Relaxed structures: P63mc CdSe(0001)A on P-3m1 TiS2(0001)

4 cells of CdSe(0001)A on 7 of TiS2(0001), with [2-1-10] along [5-4-10]; the film is strained by +4.3% and +4.3% in the plane and −3.8% along its normal. The learned potential PET-MAD placed the film on the substrate, for up to three pairs of terminations. DFT then relaxed up to 6 Å on each side of the interface, with the rest of the substrate held and the rest of the film rigid, and the same atoms of each slab alone.

The interface (28 Cd, 56 S, 28 Se and 28 Ti atoms), relaxed in r2SCAN+rVV10:
140
Lattice="-1.7061 8.8651 0 -6.8243 -5.9101 0 0 0 57.6" pbc="T T F"
S -6.826 -1.976 6.662
S -3.414 -1.976 6.662
S -5.12 0.979 6.662
S -1.708 0.979 6.662
S -6.826 3.934 6.662
S -3.414 3.934 6.662
S -1.708 6.889 6.662
Ti -5.123 -2.968 8.073
Ti -6.829 -0.013 8.073
Ti -3.417 -0.013 8.073
Ti -5.123 2.942 8.073
Ti -1.711 2.942 8.073
Ti -3.417 5.897 8.073
Ti -1.711 8.852 8.073
S -6.826 -3.945 9.477
S -5.12 -0.99 9.477
S -1.708 -0.99 9.477
S -6.826 1.965 9.477
S -3.414 1.965 9.477
S -5.12 4.92 9.477
S -1.708 4.92 9.477
S -6.824 -1.97 12.387
S -3.412 -1.97 12.387
S -5.118 0.985 12.387
S -1.706 0.985 12.387
S -6.824 3.94 12.387
S -3.412 3.94 12.387
S -1.706 6.895 12.387
Ti -5.118 -2.955 13.794
Ti -6.824 0 13.794
Ti -3.412 0 13.794
Ti 0 0 13.794
Ti -5.118 2.955 13.794
Ti -1.706 2.955 13.794
Ti -3.412 5.91 13.794
S -6.824 -3.94 15.2
S -5.118 -0.985 15.2
S -1.706 -0.985 15.2
S -6.824 1.97 15.2
S -3.412 1.97 15.2
S -5.118 4.925 15.2
S -1.706 4.925 15.2
S -6.824 -1.97 18.111
S -3.412 -1.97 18.111
S -5.118 0.985 18.111
S -1.706 0.985 18.111
S -6.824 3.94 18.111
S -3.412 3.94 18.111
S -1.706 6.895 18.111
Ti -5.118 -2.955 19.518
Ti -6.824 0 19.518
Ti -3.412 0 19.518
Ti 0 0 19.518
Ti -5.118 2.955 19.518
Ti -1.706 2.955 19.518
Ti -3.412 5.91 19.518
S -6.824 -3.94 20.924
S -5.118 -0.985 20.924
S -1.706 -0.985 20.924
S -6.824 1.97 20.924
S -3.412 1.97 20.924
S -5.118 4.925 20.924
S -1.706 4.925 20.924
S -6.823 -1.974 23.844
S -3.496 -1.931 23.813
S -1.711 0.919 23.808
S -5.068 1.044 23.811
S -3.442 3.949 23.844
S -1.71 6.93 23.844
S -6.835 3.951 23.917
Ti -6.68 0.066 25.141
Ti -1.744 2.799 25.139
Ti -3.559 6.009 25.143
Ti -5.196 -2.939 25.282
Ti -3.422 0.002 25.288
Ti -5.087 2.996 25.28
Ti -1.709 8.808 25.277
S -1.716 4.934 26.343
S -6.873 -3.918 26.737
S -1.726 -1.024 26.697
S -5.156 -0.949 26.695
S -6.83 1.935 26.735
S -3.375 1.978 26.695
S -5.091 4.952 26.736
Se -1.73 4.921 28.483
Cd -6.964 -3.061 29.433
Cd -7.554 1.434 29.428
Cd -4.334 4.586 29.436
Se -6.858 3.939 30.235
Cd -3.441 0.003 30.252
Se -5.943 -0.566 30.483
Se -2.684 2.455 30.486
Se -3.407 6.983 30.48
Cd -6.865 3.938 32.961
Cd -6.026 -0.493 33.115
Cd -2.591 2.472 33.117
Cd -3.446 6.879 33.113
Se -6.864 -2.955 33.811
Se -3.451 0 33.811
Se -7.716 1.477 33.811
Se -4.304 4.432 33.811
Cd -6.864 -2.956 36.482
Cd -3.452 -0.001 36.482
Cd -7.717 1.477 36.482
Cd -4.305 4.432 36.482
Se -6.011 -0.493 37.202
Se -2.599 2.462 37.202
Se -6.864 3.94 37.202
Se -3.452 6.895 37.202
Cd -6.01 -0.493 39.874
Cd -2.598 2.462 39.874
Cd -6.863 3.94 39.874
Cd -3.451 6.895 39.874
Se -6.864 -2.955 40.593
Se -3.451 0 40.593
Se -7.716 1.477 40.593
Se -4.304 4.432 40.593
Cd -6.864 -2.956 43.265
Cd -3.452 -0.001 43.265
Cd -7.717 1.477 43.265
Cd -4.305 4.432 43.265
Se -6.011 -0.493 43.985
Se -2.599 2.462 43.985
Se -6.864 3.94 43.985
Se -3.452 6.895 43.985
Cd -6.013 -0.502 46.649
Cd -2.587 2.465 46.65
Cd -6.87 3.95 46.65
Cd -3.451 6.896 46.654
Se -6.864 -2.954 47.324
Se -3.452 0 47.389
Se -7.718 1.477 47.39
Se -4.304 4.433 47.391
Cd -6.865 -2.951 49.995
Cd -3.834 0.439 49.976
Cd -7.144 1.589 49.977
Cd -4.494 3.886 49.98
Se -6.027 -0.537 50.947
Se -2.553 2.471 50.941
Se -6.896 3.981 50.943

The strained slab of P63mc CdSe(0001)A alone (28 Cd and 28 Se atoms), relaxed in r2SCAN+rVV10:
56
Lattice="-1.7061 8.8651 0 -6.8243 -5.9101 0 0 0 36" pbc="T T F"
Se -1.759 4.929 6.492
Cd -7.09 -2.7 8.015
Cd -7.832 1.171 8.014
Cd -3.997 4.498 8.017
Se -6.875 3.938 8.506
Se -5.965 -0.479 9.069
Cd -3.457 0.008 9.109
Se -2.624 2.421 9.079
Se -3.495 6.939 9.071
Cd -6.871 3.938 11.223
Cd -6.064 -0.501 11.704
Cd -2.59 2.507 11.713
Cd -3.427 6.859 11.706
Se -6.87 -2.953 12.329
Se -3.457 0.002 12.329
Se -7.723 1.48 12.329
Se -4.31 4.435 12.329
Cd -6.87 -2.953 15
Cd -3.458 0.002 15
Cd -7.723 1.479 15
Cd -4.311 4.434 15
Se -6.017 -0.49 15.72
Se -2.605 2.465 15.72
Se -6.87 3.942 15.72
Se -3.458 6.897 15.72
Cd -6.016 -0.49 18.392
Cd -2.604 2.465 18.392
Cd -6.87 3.942 18.392
Cd -3.457 6.897 18.392
Se -6.87 -2.953 19.111
Se -3.457 0.002 19.111
Se -7.723 1.48 19.111
Se -4.31 4.435 19.111
Cd -6.87 -2.953 21.783
Cd -3.458 0.002 21.783
Cd -7.723 1.479 21.783
Cd -4.311 4.434 21.783
Se -6.017 -0.49 22.503
Se -2.605 2.465 22.503
Se -6.87 3.942 22.503
Se -3.458 6.897 22.503
Cd -6.019 -0.5 25.167
Cd -2.593 2.467 25.167
Cd -6.876 3.952 25.168
Cd -3.457 6.898 25.172
Se -6.87 -2.951 25.842
Se -3.458 0.002 25.907
Se -7.725 1.48 25.908
Se -4.31 4.436 25.909
Cd -6.872 -2.949 28.513
Cd -3.84 0.441 28.494
Cd -7.15 1.592 28.495
Cd -4.5 3.888 28.498
Se -6.033 -0.535 29.465
Se -2.559 2.473 29.459
Se -6.902 3.983 29.46

The interface (28 Cd, 56 S, 28 Se and 28 Ti atoms), relaxed in r2SCAN+rVV10:
140
Lattice="-1.7061 8.8651 0 -6.8243 -5.9101 0 0 0 60.48" pbc="T T F"
S -6.826 -1.976 7.453
S -3.414 -1.976 7.453
S -5.12 0.979 7.453
S -1.708 0.979 7.453
S -6.826 3.934 7.453
S -3.414 3.934 7.453
S -1.708 6.889 7.453
Ti -5.123 -2.968 8.864
Ti -6.829 -0.013 8.864
Ti -3.417 -0.013 8.864
Ti -5.123 2.942 8.864
Ti -1.711 2.942 8.864
Ti -3.417 5.897 8.864
Ti -1.711 8.852 8.864
S -6.826 -3.945 10.269
S -5.12 -0.99 10.269
S -1.708 -0.99 10.269
S -6.826 1.965 10.269
S -3.414 1.965 10.269
S -5.12 4.92 10.269
S -1.708 4.92 10.269
S -6.824 -1.97 13.179
S -3.412 -1.97 13.179
S -5.118 0.985 13.179
S -1.706 0.985 13.179
S -6.824 3.94 13.179
S -3.412 3.94 13.179
S -1.706 6.895 13.179
Ti -5.118 -2.955 14.585
Ti -6.824 0 14.585
Ti -3.412 0 14.585
Ti 0 0 14.585
Ti -5.118 2.955 14.585
Ti -1.706 2.955 14.585
Ti -3.412 5.91 14.585
S -6.824 -3.94 15.992
S -5.118 -0.985 15.992
S -1.706 -0.985 15.992
S -6.824 1.97 15.992
S -3.412 1.97 15.992
S -5.118 4.925 15.992
S -1.706 4.925 15.992
S -6.824 -1.97 18.903
S -3.412 -1.97 18.903
S -5.118 0.985 18.903
S -1.706 0.985 18.903
S -6.824 3.94 18.903
S -3.412 3.94 18.903
S -1.706 6.895 18.903
Ti -5.118 -2.955 20.309
Ti -6.824 0 20.309
Ti -3.412 0 20.309
Ti 0 0 20.309
Ti -5.118 2.955 20.309
Ti -1.706 2.955 20.309
Ti -3.412 5.91 20.309
S -6.824 -3.94 21.716
S -5.118 -0.985 21.716
S -1.706 -0.985 21.716
S -6.824 1.97 21.716
S -3.412 1.97 21.716
S -5.118 4.925 21.716
S -1.706 4.925 21.716
S -6.821 -1.961 24.635
S -3.434 -1.968 24.637
S -5.122 0.992 24.618
S -1.715 1.007 24.618
S -6.84 3.967 24.636
S -3.433 3.95 24.618
S -1.717 6.909 24.615
Ti -5.129 -2.944 26.033
Ti -6.841 0.026 26.028
Ti -3.4 0.012 26.017
Ti -0.018 0 26.03
Ti -5.138 2.949 26.019
Ti -1.727 2.985 26.017
Ti -3.406 5.922 26.029
S -1.709 -0.973 27.414
S -6.834 1.978 27.414
S -3.42 1.981 27.445
S -1.716 4.941 27.415
S -6.848 -3.928 27.452
S -5.119 -0.96 27.451
S -5.119 4.924 27.453
Cd -4.32 -0.348 30.332
Cd -1.025 2.397 30.343
Cd -5.029 3.883 30.339
Se -1.726 -0.108 30.538
Se -6.129 1.52 30.538
Se -2.512 4.539 30.537
Se -5.165 -2.948 30.61
Cd -1.744 -0.016 33.186
Cd -6.051 1.506 33.186
Cd -2.578 4.475 33.183
Cd -5.163 -2.937 33.274
Se -4.32 -0.46 33.936
Se -0.909 2.464 33.935
Se -5.146 3.955 33.935
Se -1.752 6.911 33.965
Cd -4.314 -0.487 36.602
Cd -0.902 2.468 36.602
Cd -5.167 3.945 36.602
Cd -1.755 6.9 36.602
Se -5.167 -2.949 37.322
Se -1.755 0.006 37.322
Se -6.02 1.483 37.322
Se -2.608 4.438 37.322
Cd -5.167 -2.949 39.994
Cd -1.755 0.006 39.994
Cd -6.02 1.484 39.994
Cd -2.608 4.438 39.994
Se -4.314 -0.487 40.714
Se -0.902 2.468 40.714
Se -5.167 3.946 40.714
Se -1.755 6.901 40.714
Cd -4.314 -0.487 43.385
Cd -0.902 2.468 43.385
Cd -5.167 3.945 43.385
Cd -1.755 6.9 43.385
Se -5.167 -2.949 44.105
Se -1.755 0.006 44.105
Se -6.02 1.483 44.105
Se -2.608 4.438 44.105
Cd -5.167 -2.949 46.777
Cd -1.755 0.006 46.777
Cd -6.02 1.484 46.777
Cd -2.608 4.438 46.777
Se -4.311 -0.489 47.463
Se -0.902 2.469 47.459
Se -5.166 3.949 47.459
Se -1.758 6.899 47.465
Cd -4.126 -0.709 50.141
Cd -5.074 4.211 50.138
Cd -2.046 6.835 50.143
Cd -0.902 2.46 50.168
Se -6.025 1.479 50.533
Se -5.197 -2.96 51.004
Se -1.748 0.024 51.007
Se -2.591 4.406 51.011
Cd -6.005 1.515 53.024

The strained slab of P63mc CdSe(0001)A alone (28 Cd and 28 Se atoms), relaxed in r2SCAN+rVV10:
56
Lattice="-1.7061 8.8651 0 -6.8243 -5.9101 0 0 0 35.84" pbc="T T F"
Se -5.176 -2.93 6.711
Cd -4.274 -0.3 6.748
Se -1.682 -0.07 6.66
Se -6.17 1.476 6.662
Se -2.574 4.586 6.668
Cd -1.077 2.461 6.753
Cd -5.063 3.829 6.755
Cd -1.718 -0.022 9.298
Cd -6.093 1.488 9.301
Cd -2.594 4.517 9.307
Cd -5.17 -2.927 9.395
Se -4.316 -0.452 10.078
Se -0.92 2.485 10.077
Se -5.167 3.954 10.077
Se -1.765 6.921 10.138
Cd -4.32 -0.469 12.759
Cd -0.908 2.486 12.759
Cd -5.173 3.964 12.759
Cd -1.761 6.919 12.759
Se -5.174 -2.931 13.478
Se -1.762 0.024 13.478
Se -6.027 1.502 13.478
Se -2.615 4.457 13.478
Cd -5.174 -2.931 16.151
Cd -1.762 0.024 16.151
Cd -6.027 1.502 16.151
Cd -2.615 4.457 16.151
Se -4.321 -0.468 16.87
Se -0.909 2.487 16.87
Se -5.174 3.964 16.87
Se -1.762 6.919 16.87
Cd -4.32 -0.469 19.542
Cd -0.908 2.486 19.542
Cd -5.173 3.964 19.542
Cd -1.761 6.919 19.542
Se -5.174 -2.931 20.261
Se -1.762 0.024 20.261
Se -6.027 1.502 20.261
Se -2.615 4.457 20.261
Cd -5.174 -2.931 22.933
Cd -1.762 0.024 22.933
Cd -6.027 1.502 22.933
Cd -2.615 4.457 22.933
Se -4.318 -0.471 23.62
Se -0.909 2.487 23.615
Se -5.172 3.968 23.615
Se -1.765 6.918 23.622
Cd -4.132 -0.69 26.297
Cd -0.908 2.478 26.324
Cd -5.08 4.229 26.294
Cd -2.052 6.854 26.3
Se -6.031 1.498 26.689
Se -5.203 -2.941 27.161
Se -1.755 0.043 27.163
Se -2.598 4.425 27.168
Cd -6.012 1.533 29.18
